Relaxed structures: Fm-3m NaBr(100) on Fm-3m KI(110)

6 cells of NaBr(100) on 3 of KI(110), with [011] along [1-1-2]; the film is strained by +3.1% and −2.8% in the plane and +0.1% along its normal. The learned potential PET-MAD placed the film on the substrate, for up to three pairs of terminations. DFT then relaxed up to 6 Å on each side of the interface, with the rest of the substrate held and the rest of the film rigid, and the same atoms of each slab alone.

The interface (42 Br, 24 I, 24 K and 42 Na atoms), relaxed in r2SCAN+rVV10:
132
Lattice="4.9589 7.0129 0 -9.9177 7.0129 0 0 0 51.84" pbc="T T F"
I -7.434 7.013 6.769
I -2.475 7.013 6.769
I 2.484 7.013 6.769
K -2.479 3.503 6.882
K -7.438 10.516 6.882
K -2.479 10.516 6.882
I -4.959 3.509 9.233
I 0 3.509 9.233
K -9.914 7.014 9.19
K -4.955 7.014 9.19
K 0.004 7.014 9.19
I -4.959 10.521 9.233
K -2.479 3.506 11.709
K 2.479 3.506 11.709
I -7.438 7.013 11.709
I -2.479 7.013 11.709
I 2.479 7.013 11.709
K -2.479 10.519 11.709
K 0 0 14.188
I -4.959 3.506 14.188
I 0 3.506 14.188
K -4.959 7.013 14.188
K 0 7.013 14.188
I -4.959 10.519 14.188
K -2.479 3.506 16.667
K 2.479 3.506 16.667
I -7.438 7.013 16.667
I -2.479 7.013 16.667
I 2.479 7.013 16.667
K -2.479 10.519 16.667
K 0 0 19.147
I -4.959 3.506 19.147
I 0 3.506 19.147
K -4.959 7.013 19.147
K 0 7.013 19.147
I -4.959 10.519 19.147
K -2.479 3.517 21.618
K 2.455 3.507 21.642
I -7.435 7.026 21.608
K -2.447 10.543 21.645
I -2.414 7.045 21.662
I 2.417 7.005 21.661
I -0.045 3.396 24.035
I -4.907 3.658 24.038
K -4.932 7.111 23.961
I -4.955 10.547 24.03
K -4.978 13.977 23.957
K 0.005 7.023 24.182
Na -0.752 2.57 27.135
Na -4.128 4.553 27.131
Br -1.203 5.514 27.223
Br 4.597 6.575 27.198
Br -4.519 7.566 27.194
Br 1.29 8.64 27.236
Na -4.919 10.576 27.174
Br -7.762 9.95 27.415
Br -2.08 11.223 27.415
Na 1.741 5.772 27.501
Na -1.663 8.388 27.489
Na -7.404 7.08 27.553
Br -0.789 2.417 30.202
Br -4.082 4.722 30.201
Na -1.212 5.326 30.225
Na 4.59 6.502 30.234
Na -4.502 7.646 30.232
Na 1.299 8.825 30.225
Br -4.915 10.58 30.237
Br 1.7 5.907 30.33
Br -1.613 8.244 30.323
Na -7.804 9.994 30.29
Na -2.026 11.172 30.29
Br -7.395 7.077 30.361
Na -0.782 2.398 33.216
Na -4.088 4.736 33.216
Br -1.195 5.32 33.216
Na 1.697 5.904 33.216
Na -7.394 7.073 33.216
Br -4.501 7.658 33.216
Na -1.609 8.242 33.216
Br 1.284 8.826 33.216
Br -7.807 9.995 33.216
Na -4.914 10.58 33.216
Br -2.022 11.164 33.216
Br -5.328 13.502 33.216
Br -0.782 2.398 36.165
Br -4.088 4.736 36.165
Na -1.195 5.32 36.165
Br 1.697 5.904 36.165
Br -7.394 7.073 36.165
Na -4.501 7.658 36.165
Br -1.609 8.242 36.165
Na 1.284 8.826 36.165
Na -7.807 9.995 36.165
Br -4.914 10.58 36.165
Na -2.022 11.164 36.165
Na -5.328 13.502 36.165
Na -0.782 2.398 39.114
Na -4.088 4.736 39.114
Br -1.195 5.32 39.114
Na 1.697 5.904 39.114
Na -7.394 7.073 39.114
Br -4.501 7.658 39.114
Na -1.609 8.242 39.114
Br 1.284 8.826 39.114
Br -7.807 9.995 39.114
Na -4.914 10.58 39.114
Br -2.022 11.164 39.114
Br -5.328 13.502 39.114
Br -0.781 2.398 42.045
Br -4.087 4.736 42.045
Br 1.699 5.904 42.045
Br -7.392 7.073 42.045
Br -1.607 8.242 42.045
Br -4.913 10.58 42.045
Na -1.185 5.326 42.083
Na -4.49 7.663 42.083
Na 1.295 8.832 42.083
Na -7.796 10.001 42.083
Na -2.011 11.17 42.083
Na -5.317 13.508 42.083
Na -0.778 2.399 44.941
Na -4.084 4.737 44.941
Na 1.701 5.906 44.941
Na -7.39 7.075 44.941
Na -1.605 8.243 44.941
Na -4.911 10.581 44.941
Br -1.193 5.319 45.072
Br -4.499 7.657 45.072
Br 1.287 8.826 45.072
Br -7.805 9.995 45.072
Br -2.019 11.164 45.072
Br -5.325 13.501 45.072

The strained slab of Fm-3m NaBr(100) alone (42 Br and 42 Na atoms), relaxed in r2SCAN+rVV10:
84
Lattice="4.9589 7.0129 0 -9.9177 7.0129 0 0 0 32" pbc="T T F"
Br -1.19 5.32 7.096
Br -4.491 7.662 7.098
Br 1.29 8.825 7.099
Br -7.802 9.993 7.095
Br -2.011 11.165 7.098
Br -5.32 13.499 7.096
Na -0.776 2.396 7.228
Na -4.081 4.734 7.228
Na 1.706 5.904 7.225
Na -7.384 7.073 7.23
Na -1.607 8.245 7.229
Na -4.908 10.578 7.227
Br -0.776 2.397 10.116
Br -4.081 4.736 10.119
Na -1.186 5.322 10.073
Br 1.702 5.903 10.115
Br -7.386 7.071 10.118
Na -4.495 7.659 10.074
Br -1.605 8.242 10.119
Na 1.289 8.827 10.073
Na -7.8 9.997 10.072
Br -4.909 10.58 10.117
Na -2.012 11.165 10.075
Na -5.323 13.502 10.074
Na -0.779 2.397 13.049
Na -4.085 4.734 13.049
Br -1.192 5.319 13.049
Na 1.7 5.903 13.049
Na -7.391 7.072 13.049
Br -4.498 7.656 13.049
Na -1.606 8.241 13.049
Br 1.287 8.825 13.049
Br -7.804 9.994 13.049
Na -4.911 10.578 13.049
Br -2.019 11.163 13.049
Br -5.325 13.5 13.049
Br -0.779 2.397 15.998
Br -4.085 4.734 15.998
Na -1.192 5.319 15.998
Br 1.7 5.903 15.998
Br -7.391 7.072 15.998
Na -4.498 7.656 15.998
Br -1.606 8.241 15.998
Na 1.287 8.825 15.998
Na -7.804 9.994 15.998
Br -4.911 10.578 15.998
Na -2.019 11.163 15.998
Na -5.325 13.5 15.998
Na -0.779 2.397 18.947
Na -4.085 4.734 18.947
Br -1.192 5.319 18.947
Na 1.7 5.903 18.947
Na -7.391 7.072 18.947
Br -4.498 7.656 18.947
Na -1.606 8.241 18.947
Br 1.287 8.825 18.947
Br -7.804 9.994 18.947
Na -4.911 10.578 18.947
Br -2.019 11.163 18.947
Br -5.325 13.5 18.947
Br -0.778 2.397 21.878
Br -4.083 4.734 21.878
Na -1.182 5.325 21.916
Br 1.702 5.903 21.878
Br -7.389 7.072 21.878
Na -4.487 7.662 21.916
Br -1.604 8.241 21.878
Na 1.298 8.831 21.916
Na -7.793 10 21.916
Br -4.91 10.578 21.878
Na -2.008 11.169 21.916
Na -5.314 13.506 21.916
Na -0.775 2.398 24.774
Na -4.081 4.736 24.774
Na 1.704 5.904 24.774
Na -7.387 7.073 24.774
Na -1.602 8.242 24.774
Na -4.908 10.58 24.774
Br -1.19 5.318 24.905
Br -4.496 7.656 24.905
Br 1.29 8.825 24.905
Br -7.802 9.993 24.905
Br -2.016 11.162 24.905
Br -5.322 13.5 24.905
